Relaxed structures from a DFT study of these cases:
- an inhibitor layer of acetic acid (bound by AcOH → C2H3O2* + H*) on bare C54-TiSi2(001)
- a full inhibitor layer of acetic acid (bound by AcOH → C2H3O2* + H*) on bare C54-TiSi2(001)

They can include metastable forms and reference structures, such as a clean host or a free molecule. Learned potentials proposed many of the starting structures, and made any amorphous part.

A slab (64 Si and 32 Ti atoms), relaxed in r2SCAN+rVV10 with the first 48 atoms held:
96
Lattice="12.5473 0 0 -1.763 12.492 0 0 0 25" pbc="T T F"
Si 4.962 0.254 6
Ti 2.242 0.781 6
Si 12.07 1.307 6
Si 9.447 1.816 6
Ti 6.727 2.342 6
Si 4.008 2.869 6
Si 1.384 3.377 6
Ti 11.212 3.904 6
Si 8.493 4.43 6
Si 5.869 4.939 6
Ti 3.15 5.465 6
Si 0.43 5.992 6
Si 10.354 6.5 6
Ti 7.634 7.027 6
Si 4.915 7.553 6
Si 2.292 8.062 6
Ti -0.428 8.588 6
Si 9.4 9.115 6
Si 6.776 9.623 6
Ti 4.057 10.15 6
Si 1.338 10.676 6
Si -1.286 11.184 6
Ti 8.542 11.711 6
Si 5.822 12.238 6
Ti 0 0 8.127
Si 9.828 0.527 8.127
Si 7.204 1.035 8.127
Ti 4.485 1.562 8.127
Si 1.765 2.088 8.127
Si 11.689 2.596 8.127
Ti 8.97 3.123 8.127
Si 6.25 3.65 8.127
Si 3.627 4.158 8.127
Ti 0.907 4.684 8.127
Si 10.735 5.211 8.127
Si 8.112 5.719 8.127
Ti 5.392 6.246 8.127
Si 2.673 6.773 8.127
Si 0.049 7.281 8.127
Ti 9.877 7.808 8.127
Si 7.158 8.334 8.127
Si 4.534 8.842 8.127
Ti 1.815 9.369 8.127
Si -0.905 9.896 8.127
Si 9.019 10.404 8.127
Ti 6.299 10.931 8.127
Si 3.58 11.457 8.127
Si 0.956 11.965 8.127
Ti 10.758 1.562 10.247
Ti 7.18 4.685 10.248
Ti 3.604 7.807 10.247
Ti 0.025 10.931 10.247
Ti 6.274 0 10.349
Si 3.578 0.491 10.263
Si 0.944 0.983 10.292
Si 8.024 2.141 10.291
Si 5.392 2.632 10.262
Ti 2.696 3.123 10.348
Si -0.001 3.614 10.262
Si 9.915 4.105 10.292
Si 4.447 5.264 10.293
Si 1.813 5.755 10.263
Ti -0.882 6.246 10.349
Si 8.971 6.737 10.262
Si 6.337 7.229 10.292
Si 0.87 8.387 10.292
Si 10.784 8.878 10.262
Ti 8.088 9.369 10.35
Si 5.392 9.86 10.263
Si 2.76 10.351 10.292
Si 9.839 11.511 10.292
Si 7.205 12.001 10.263
Ti 8.427 0.828 12.391
Si 5.736 1.521 12.393
Si 3.222 1.598 12.394
Ti 0.541 2.293 12.392
Ti 4.852 3.952 12.39
Si 2.17 4.648 12.394
Si -0.346 4.724 12.394
Ti 9.511 5.417 12.392
Ti 1.272 7.074 12.392
Si 8.618 7.845 12.393
Si 11.132 7.769 12.394
Ti 5.933 8.539 12.391
Ti 10.243 10.199 12.391
Si 7.56 10.895 12.394
Si 5.045 10.968 12.394
Ti 2.354 11.662 12.391
Si 11.174 0.383 12.47
Si 10.338 2.742 12.467
Si 7.601 3.503 12.466
Si 6.764 5.864 12.47
Si 4.017 6.63 12.472
Si 3.186 8.988 12.468
Si 0.441 9.75 12.467
Si -0.389 12.109 12.47
